Relaxed structures: Fm-3m KF(100) on Fd-3m Gd2Ti2O7(100)

4 cells of KF(100) on 1 of Gd2Ti2O7(100), with [01-1] along [011]; the film is strained by −4.0% and −4.0% in the plane and +1.6% along its normal. The learned potential PET-MAD placed the film on the substrate, for up to three pairs of terminations. DFT then relaxed up to 6 Å on each side of the interface, with the rest of the substrate held and the rest of the film rigid, and the same atoms of each slab alone.

The interface (28 F, 16 Gd, 28 K, 56 O and 16 Ti atoms), relaxed in r2SCAN+rVV10:
144
Lattice="7.1646 0 0 0 7.1646 0 0 0 53.76" pbc="T T F"
O 5.513 2.291 6.968
Gd 5.752 0.437 8.22
Ti 5.379 3.554 8.223
O 6.356 5.143 8.705
O 3.74 3.996 8.823
O 3.885 0.129 9.122
O 1.278 2.473 9.247
O 5.597 2.273 9.496
O 0.008 0.127 9.853
Gd 3.258 2.054 10.085
Ti 0.162 1.99 10.528
Ti 7.054 5.514 10.478
Gd 3.554 5.621 10.483
O 0 3.735 11.379
O 1.519 5.792 11.45
O 5.591 5.749 11.512
O 3.566 3.656 11.637
O 1.574 1.573 11.707
O 5.838 1.506 11.862
O 3.573 7.155 12.256
Gd 5.361 3.546 12.908
Ti 1.835 0.036 12.972
Ti 5.386 0.123 12.951
Gd 1.836 3.604 12.972
O 0 0 13.737
O 2.122 1.461 14.205
O 5.043 1.461 14.205
O 0 3.582 14.205
O 2.122 5.704 14.205
O 5.043 5.704 14.205
O 3.582 3.582 14.672
Gd 0 1.791 15.471
Ti 3.582 1.791 15.471
Gd 0 5.373 15.471
Ti 3.582 5.373 15.471
O 3.582 0 16.27
O 0 0 16.738
O 2.122 2.122 16.738
O 5.043 2.122 16.738
O 2.122 5.043 16.738
O 5.043 5.043 16.738
O 0 3.582 17.205
Gd 1.791 0 18.004
Gd 5.373 0 18.004
Ti 1.791 3.582 18.004
Ti 5.373 3.582 18.004
O 3.582 3.582 18.803
O 3.582 0 19.271
O 1.461 2.122 19.271
O 5.704 2.122 19.271
O 1.461 5.043 19.271
O 5.704 5.043 19.271
O 0 0 19.738
Ti 0 1.791 20.537
Gd 3.582 1.791 20.537
Ti 0 5.373 20.537
Gd 3.582 5.373 20.537
O 0 3.582 21.336
O 1.461 1.461 21.804
O 5.704 1.461 21.804
O 3.582 3.582 21.804
O 1.461 5.704 21.804
O 5.704 5.704 21.804
O 3.582 0 22.271
Ti 5.376 7.13 23.019
Gd 1.795 3.606 23.114
Gd 5.391 3.587 23.068
Ti 1.775 7.053 23.082
O 7.148 7.119 23.834
O 2.163 5.709 24.25
O 5.082 5.686 24.291
O 7.153 3.521 24.37
O 5.106 1.422 24.499
O 1.994 1.49 24.49
O 3.618 3.542 24.648
Ti 3.521 1.719 25.498
Gd 7.116 1.587 25.556
Ti 3.768 5.279 25.62
Gd 7.054 5.295 25.715
O 3.502 7.155 26.306
O 2.108 4.965 26.673
O 5.061 4.963 26.788
O 3.269 2.482 27.136
O 0.177 3.252 27.124
O 0.288 7.093 27.059
Ti 1.829 3.5 27.807
Gd 2.119 6.766 28.097
F 1.647 1.794 28.921
K 6.231 5.078 29.13
O 1.842 4.638 29.199
K 3.608 1.782 30.549
F 1.93 7.028 30.483
K 6.982 1.506 30.558
F 5.144 6.964 30.611
F 5.395 3.461 30.884
K 3.507 5.144 31.025
F 3.483 1.721 33.234
F 7.122 1.65 33.298
K 1.715 7.03 33.278
K 5.315 7.027 33.317
K 5.365 3.472 33.438
K 1.666 3.471 33.523
F 3.49 5.224 33.534
F 7.119 5.279 33.568
K 3.515 1.675 36.105
K 7.097 1.675 36.105
F 1.724 3.466 36.105
F 5.306 3.466 36.105
K 3.515 5.257 36.105
K 7.097 5.257 36.105
F 1.724 7.049 36.105
F 5.306 7.049 36.105
F 3.515 1.675 38.784
F 7.097 1.675 38.784
K 1.724 3.466 38.784
K 5.306 3.466 38.784
F 3.515 5.257 38.784
F 7.097 5.257 38.784
K 1.724 7.049 38.784
K 5.306 7.049 38.784
K 3.515 1.675 41.464
K 7.097 1.675 41.464
F 1.724 3.466 41.464
F 5.306 3.466 41.464
K 3.515 5.257 41.464
K 7.097 5.257 41.464
F 1.724 7.049 41.464
F 5.306 7.049 41.464
K 1.732 3.473 44.147
K 5.315 3.473 44.147
K 1.732 7.056 44.147
K 5.315 7.056 44.147
F 3.523 1.683 44.152
F 7.106 1.683 44.152
F 3.523 5.265 44.152
F 7.106 5.265 44.152
K 3.515 1.675 46.834
K 7.098 1.675 46.834
F 1.724 3.466 46.811
F 5.306 3.466 46.811
K 3.515 5.257 46.834
K 7.098 5.257 46.834
F 1.724 7.048 46.811
F 5.306 7.048 46.811

The strained slab of Fm-3m KF(100) alone (28 F and 28 K atoms), relaxed in r2SCAN+rVV10:
56
Lattice="7.1646 0 0 0 7.1646 0 0 0 30.24" pbc="T T F"
K 3.53 1.663 7.054
K 7.112 1.661 7.083
F 1.741 3.451 7.103
F 5.323 3.455 7.096
K 3.53 5.243 7.086
K 7.117 5.246 7.077
F 1.74 7.038 7.101
F 5.322 7.032 7.099
F 3.53 1.662 9.763
F 7.112 1.665 9.771
K 1.742 3.455 9.78
K 5.318 3.454 9.777
F 3.528 5.247 9.773
F 7.112 5.246 9.772
K 1.736 7.036 9.778
K 5.321 7.036 9.777
K 3.53 1.661 12.458
K 7.112 1.661 12.458
F 1.739 3.452 12.458
F 5.321 3.452 12.458
K 3.53 5.243 12.458
K 7.112 5.243 12.458
F 1.739 7.034 12.458
F 5.321 7.034 12.458
F 3.53 1.661 15.137
F 7.112 1.661 15.137
K 1.739 3.452 15.137
K 5.321 3.452 15.137
F 3.53 5.243 15.137
F 7.112 5.243 15.137
K 1.739 7.034 15.137
K 5.321 7.034 15.137
K 3.53 1.661 17.816
K 7.112 1.661 17.816
F 1.739 3.452 17.816
F 5.321 3.452 17.816
K 3.53 5.243 17.816
K 7.112 5.243 17.816
F 1.739 7.034 17.816
F 5.321 7.034 17.816
F 3.539 1.669 20.505
F 7.121 1.669 20.505
K 1.748 3.459 20.5
K 5.33 3.459 20.5
F 3.539 5.251 20.505
F 7.121 5.251 20.505
K 1.748 7.041 20.5
K 5.33 7.041 20.5
K 3.531 1.661 23.186
K 7.113 1.661 23.186
F 1.739 3.451 23.164
F 5.322 3.451 23.164
K 3.531 5.243 23.186
K 7.113 5.243 23.186
F 1.739 7.034 23.164
F 5.322 7.034 23.164

The interface (28 F, 16 Gd, 28 K, 56 O and 16 Ti atoms), relaxed in r2SCAN+rVV10:
144
Lattice="7.1646 0 0 0 7.1646 0 0 0 53.76" pbc="T T F"
O 5.03 2.014 6.605
O 5.033 5.145 6.601
Ti 4.949 3.58 7.51
Gd 5.477 7.16 7.52
O 3.422 3.583 8.638
O 3.854 -0.001 8.851
O 5.863 2.287 8.921
O 5.864 4.877 8.919
O 7.136 7.164 9.348
Gd 3.678 1.801 10.015
Gd 3.675 5.367 10.017
Ti 6.974 1.732 10.196
Ti 6.972 5.425 10.199
O 0.037 3.582 10.974
O 1.577 1.48 11.137
O 1.576 5.686 11.137
O 5.633 1.466 11.383
O 3.62 3.581 11.381
O 5.631 5.698 11.382
O 3.606 7.163 11.895
Ti 1.885 0 12.485
Gd 1.781 3.582 12.507
Gd 5.349 3.583 12.625
Ti 5.394 0 12.727
O 0 0 13.374
O 2.122 1.461 13.842
O 5.043 1.461 13.842
O 0 3.582 13.842
O 2.122 5.704 13.842
O 5.043 5.704 13.842
O 3.582 3.582 14.309
Gd 0 1.791 15.108
Ti 3.582 1.791 15.108
Gd 0 5.373 15.108
Ti 3.582 5.373 15.108
O 3.582 0 15.907
O 0 0 16.375
O 2.122 2.122 16.375
O 5.043 2.122 16.375
O 2.122 5.043 16.375
O 5.043 5.043 16.375
O 0 3.582 16.842
Gd 1.791 0 17.641
Gd 5.373 0 17.641
Ti 1.791 3.582 17.641
Ti 5.373 3.582 17.641
O 3.582 3.582 18.44
O 3.582 0 18.908
O 1.461 2.122 18.908
O 5.704 2.122 18.908
O 1.461 5.043 18.908
O 5.704 5.043 18.908
O 0 0 19.375
Ti 0 1.791 20.174
Gd 3.582 1.791 20.174
Ti 0 5.373 20.174
Gd 3.582 5.373 20.174
O 0 3.582 20.973
O 1.461 1.461 21.441
O 5.704 1.461 21.441
O 3.582 3.582 21.441
O 1.461 5.704 21.441
O 5.704 5.704 21.441
O 3.582 0 21.909
Ti 1.8 0 22.566
Gd 1.768 3.583 22.685
Ti 5.436 0.003 22.797
Gd 5.369 3.585 22.789
O 0.02 0.001 23.41
O 2.053 1.458 23.927
O 0.039 3.585 23.948
O 2.055 5.708 23.926
O 5.131 1.474 24.117
O 5.131 5.689 24.117
O 3.611 3.58 24.367
Ti 3.387 1.728 25.128
Ti 3.392 5.436 25.124
Gd 0.087 1.747 25.284
Gd 0.092 5.423 25.285
O 3.585 0 25.884
O 2.264 2.253 26.428
O 2.271 4.896 26.417
O 0.197 0.004 26.563
O 6.914 3.587 26.654
Ti 1.288 3.594 27.695
Gd 1.833 0.025 28.102
O 1.222 2.138 28.738
O 1.22 5.061 28.721
F 3.655 0.017 29.463
F 0.821 0.015 30.337
K 6.188 1.898 30.271
K 6.186 5.301 30.252
F 4.385 3.6 30.949
K 2.459 1.937 31.007
K 2.457 5.261 30.996
F 0.554 3.603 31.337
K 0.668 0.029 33.619
K 4.335 3.612 33.571
F 2.491 1.803 33.66
F 6.039 1.754 33.695
F 2.491 5.421 33.652
F 6.039 5.469 33.702
K 4.266 0.029 33.811
K 0.631 3.612 33.766
F 0.684 0.034 36.372
F 4.266 0.034 36.372
K 2.475 1.826 36.372
K 6.058 1.826 36.372
F 0.684 3.617 36.372
F 4.266 3.617 36.372
K 2.475 5.408 36.372
K 6.058 5.408 36.372
K 0.684 0.034 39.051
K 4.266 0.034 39.051
F 2.475 1.826 39.051
F 6.058 1.826 39.051
K 0.684 3.617 39.051
K 4.266 3.617 39.051
F 2.475 5.408 39.051
F 6.058 5.408 39.051
F 0.684 0.034 41.73
F 4.266 0.034 41.73
K 2.475 1.826 41.73
K 6.058 1.826 41.73
F 0.684 3.617 41.73
F 4.266 3.617 41.73
K 2.475 5.408 41.73
K 6.058 5.408 41.73
K 0.693 0.041 44.414
K 4.275 0.041 44.414
F 2.484 1.833 44.419
F 6.066 1.833 44.419
K 0.693 3.624 44.414
K 4.275 3.624 44.414
F 2.484 5.416 44.419
F 6.066 5.416 44.419
F 0.684 0.034 47.078
F 4.267 0.034 47.078
K 2.476 1.825 47.1
K 6.058 1.825 47.1
F 0.684 3.616 47.078
F 4.267 3.616 47.078
K 2.476 5.407 47.1
K 6.058 5.407 47.1
